Relaxed structures: P63/mmc Ti(10-10) on Immm Rb2PtS2(011)

8 cells of Ti(10-10) on 5 of Rb2PtS2(011), with [1-213] along [51-1]; the film is strained by +4.0% and −1.8% in the plane and −1.5% along its normal. The learned potential PET-MAD placed the film on the substrate, for up to three pairs of terminations. DFT then relaxed up to 6 Å on each side of the interface, with the rest of the substrate held and the rest of the film rigid, and the same atoms of each slab alone.

The interface (Pt20Rb40S40Ti80), relaxed in r2SCAN+rVV10:
180
Lattice="-9.1037 -6.0955 0 9.1037 -6.0955 0 0 0 48" pbc="T T F"
Rb -0.003 -10.524 7.318
Rb -5.465 -4.429 7.318
Rb -1.823 -4.429 7.318
Rb 1.818 -4.429 7.318
Rb 5.46 -4.429 7.318
S -5.467 -7.806 7.824
S -1.826 -7.806 7.824
S 1.816 -7.806 7.824
S 5.457 -7.806 7.824
S -0.005 -1.711 7.824
Pt -7.289 -6.911 9.056
Pt -3.648 -6.911 9.056
Pt -0.006 -6.911 9.056
Pt 3.635 -6.911 9.056
Pt 7.277 -6.911 9.056
S -0.006 -12.067 10.263
S -5.468 -5.971 10.263
S -1.827 -5.971 10.263
S 1.815 -5.971 10.263
S 5.456 -5.971 10.263
Rb -1.824 -9.305 10.882
Rb 1.817 -9.305 10.882
Rb -3.645 -3.21 10.882
Rb -0.004 -3.21 10.882
Rb 3.638 -3.21 10.882
Rb -7.283 -6.228 13.084
Rb -3.642 -6.228 13.084
Rb 0 -6.228 13.084
Rb 3.642 -6.228 13.084
Rb 7.283 -6.228 13.084
S -3.641 -9.562 13.656
S 0 -9.562 13.656
S 3.642 -9.562 13.656
S -1.821 -3.466 13.656
S 1.821 -3.466 13.656
Pt -1.821 -8.652 14.882
Pt 1.821 -8.652 14.882
Pt -3.642 -2.557 14.882
Pt 0 -2.557 14.882
Pt 3.642 -2.557 14.882
S -3.642 -7.743 16.108
S 0 -7.743 16.108
S 3.642 -7.743 16.108
S -1.821 -1.647 16.108
S 1.821 -1.647 16.108
Rb 0 -11.077 16.68
Rb -5.462 -4.981 16.68
Rb -1.821 -4.981 16.68
Rb 1.821 -4.981 16.68
Rb 5.462 -4.981 16.68
Rb -5.462 -7.997 18.917
Rb -1.821 -7.997 18.917
Rb 1.821 -7.997 18.917
Rb 5.462 -7.997 18.917
Rb 0 -1.902 18.917
S -7.283 -5.236 19.489
S -3.642 -5.236 19.489
S 0 -5.236 19.489
S 3.641 -5.236 19.489
S 7.283 -5.236 19.489
Pt 0 -10.422 20.715
Pt -5.462 -4.326 20.715
Pt -1.821 -4.326 20.715
Pt 1.821 -4.326 20.715
Pt 5.462 -4.326 20.715
S -1.821 -9.512 21.941
S 1.821 -9.512 21.941
S -3.642 -3.417 21.941
S 0 -3.417 21.941
S 3.642 -3.417 21.941
Rb -7.283 -6.75 22.513
Rb -3.642 -6.751 22.513
Rb 0 -6.751 22.513
Rb 3.642 -6.75 22.513
Rb 7.283 -6.75 22.513
Rb 1.866 -3.877 24.493
Rb -3.553 -9.693 24.588
Rb -1.839 -3.633 24.556
Rb 0.005 -9.676 24.703
Rb -5.386 -3.738 24.72
S -1.876 -6.802 25.17
S -5.382 -7.032 25.416
S 0.048 -0.793 25.405
S 5.42 -6.782 25.508
S 1.909 -7.025 25.866
Pt -7.188 -6.577 26.888
Pt -3.539 -6.403 26.853
Pt 7.371 -6.343 26.899
Pt 0.036 -6.647 27.208
Pt 3.785 -6.853 27.355
Rb 0.25 -3.308 27.458
Rb 3.544 -3.499 27.567
Rb 1.916 -9.675 27.656
Rb -1.956 -9.198 27.729
Rb -3.096 -3.126 27.713
S -9.01 -6.102 28.421
S -5.27 -6.117 28.487
S -1.71 -5.854 28.518
S 5.691 -5.913 28.676
S 2.486 -7.188 29.303
Ti 0.131 -7.117 29.741
Ti -4.459 -7.607 30.35
Ti 4.596 -7.659 30.374
Ti -4.743 -4.455 30.416
Ti 0.106 -1.421 30.387
Ti 0.046 -10.771 30.488
Ti -0.18 -4.427 30.481
Ti 4.842 -4.354 30.502
Ti 6.884 -6.214 30.912
Ti -2.274 -6.082 30.957
Ti 2.186 -8.923 31.099
Ti -6.768 -6.036 31.147
Ti 2.339 -5.723 31.128
Ti -2.066 -8.933 31.199
Ti -2.287 -2.995 31.209
Ti 2.336 -2.895 31.152
Ti 0.004 -6.151 32.636
Ti -4.525 -9.054 32.837
Ti 4.533 -9.104 32.827
Ti -9.081 -6.093 32.829
Ti -4.486 -6.032 32.8
Ti 4.606 -5.999 32.777
Ti 0.037 -2.972 32.848
Ti 0.054 -9.007 32.883
Ti -2.229 -10.614 33.44
Ti 2.28 -10.6 33.515
Ti -2.203 -4.526 33.526
Ti -2.267 -7.574 33.601
Ti 6.831 -7.574 33.559
Ti -6.804 -7.517 33.576
Ti 2.336 -7.474 33.552
Ti 2.278 -4.49 33.585
Ti 0.033 -10.596 35.311
Ti -4.519 -7.548 35.311
Ti 0.033 -7.548 35.311
Ti 4.585 -7.548 35.311
Ti -4.519 -4.5 35.311
Ti 0.033 -4.5 35.311
Ti 4.585 -4.5 35.311
Ti 0.033 -1.453 35.311
Ti -2.242 -9.068 36.054
Ti 2.31 -9.068 36.054
Ti -6.794 -6.021 36.054
Ti -2.242 -6.021 36.054
Ti 2.31 -6.021 36.054
Ti 6.862 -6.021 36.054
Ti -2.242 -2.973 36.054
Ti 2.31 -2.973 36.054
Ti 0.025 -12.127 37.806
Ti -4.527 -9.08 37.806
Ti 0.025 -9.08 37.806
Ti 4.577 -9.08 37.806
Ti -4.527 -6.032 37.806
Ti 0.025 -6.032 37.806
Ti 4.577 -6.032 37.806
Ti 0.025 -2.984 37.806
Ti -2.25 -10.598 38.517
Ti 2.302 -10.598 38.517
Ti -6.802 -7.55 38.517
Ti -2.25 -7.55 38.517
Ti 2.302 -7.55 38.517
Ti 6.854 -7.55 38.517
Ti -2.25 -4.502 38.517
Ti 2.302 -4.502 38.517
Ti 0.027 -10.614 40.166
Ti -4.525 -7.567 40.166
Ti 0.027 -7.567 40.166
Ti 4.578 -7.567 40.166
Ti -4.525 -4.519 40.166
Ti 0.027 -4.519 40.166
Ti 4.578 -4.519 40.166
Ti 0.026 -1.471 40.166
Ti -2.251 -9.084 40.891
Ti 2.301 -9.084 40.891
Ti -6.803 -6.036 40.891
Ti -2.251 -6.036 40.891
Ti 2.301 -6.036 40.891
Ti 6.853 -6.036 40.891
Ti -2.251 -2.988 40.891
Ti 2.301 -2.988 40.891

The strained slab of P63/mmc Ti(10-10) alone (Ti80), relaxed in r2SCAN+rVV10:
80
Lattice="-9.1037 -6.0955 0 9.1037 -6.0955 0 0 0 24" pbc="T T F"
Ti -0.437 -10.786 6.73
Ti -4.989 -7.739 6.728
Ti 4.115 -7.74 6.727
Ti -0.437 -7.333 6.707
Ti -0.436 -4.691 6.729
Ti -4.989 -4.283 6.703
Ti 4.114 -4.282 6.703
Ti -0.438 -1.237 6.707
Ti -2.656 -9.055 7.428
Ti 1.783 -9.055 7.427
Ti -7.207 -6.007 7.426
Ti -2.77 -6.007 7.425
Ti 1.897 -6.008 7.426
Ti 6.334 -6.007 7.426
Ti -2.655 -2.96 7.427
Ti 1.782 -2.959 7.427
Ti -0.437 -9.072 9.165
Ti 4.115 -9.098 9.169
Ti -0.437 -6.052 9.168
Ti 8.666 -6.052 9.168
Ti -4.989 -6.024 9.163
Ti 4.115 -6.025 9.164
Ti -0.437 -2.977 9.166
Ti 4.114 -3.003 9.169
Ti 1.831 -10.601 9.855
Ti -2.721 -7.552 9.855
Ti 1.847 -7.552 9.856
Ti 6.383 -7.552 9.855
Ti -2.705 -4.505 9.855
Ti 1.831 -4.505 9.855
Ti 6.399 -4.505 9.855
Ti 1.847 -1.456 9.856
Ti -0.436 -10.614 11.629
Ti -4.987 -7.566 11.629
Ti -0.435 -7.566 11.629
Ti 4.116 -7.566 11.629
Ti -4.987 -4.519 11.629
Ti -0.436 -4.519 11.629
Ti 4.116 -4.519 11.629
Ti -0.436 -1.471 11.629
Ti -2.71 -9.086 12.373
Ti 1.842 -9.086 12.373
Ti -7.262 -6.039 12.373
Ti -2.71 -6.039 12.373
Ti 1.842 -6.039 12.373
Ti 6.394 -6.039 12.373
Ti -2.71 -2.991 12.373
Ti 1.842 -2.991 12.373
Ti -0.444 -9.098 14.124
Ti 4.108 -9.098 14.124
Ti -4.995 -6.05 14.124
Ti -0.444 -6.05 14.124
Ti 4.108 -6.05 14.124
Ti 8.66 -6.05 14.124
Ti -0.444 -3.002 14.124
Ti 4.108 -3.002 14.124
Ti 1.834 -10.616 14.835
Ti -2.718 -7.568 14.835
Ti 1.834 -7.568 14.835
Ti 6.386 -7.568 14.835
Ti -2.718 -4.52 14.835
Ti 1.834 -4.52 14.835
Ti 6.386 -4.52 14.835
Ti 1.834 -1.472 14.835
Ti -0.442 -10.633 16.485
Ti -4.994 -7.585 16.485
Ti -0.442 -7.585 16.485
Ti 4.11 -7.585 16.485
Ti -4.994 -4.537 16.485
Ti -0.442 -4.537 16.485
Ti 4.11 -4.537 16.485
Ti -0.442 -1.489 16.485
Ti -2.72 -9.102 17.209
Ti 1.832 -9.102 17.209
Ti -7.271 -6.054 17.209
Ti -2.72 -6.054 17.209
Ti 1.832 -6.054 17.209
Ti 6.384 -6.054 17.209
Ti -2.72 -3.006 17.209
Ti 1.832 -3.006 17.209
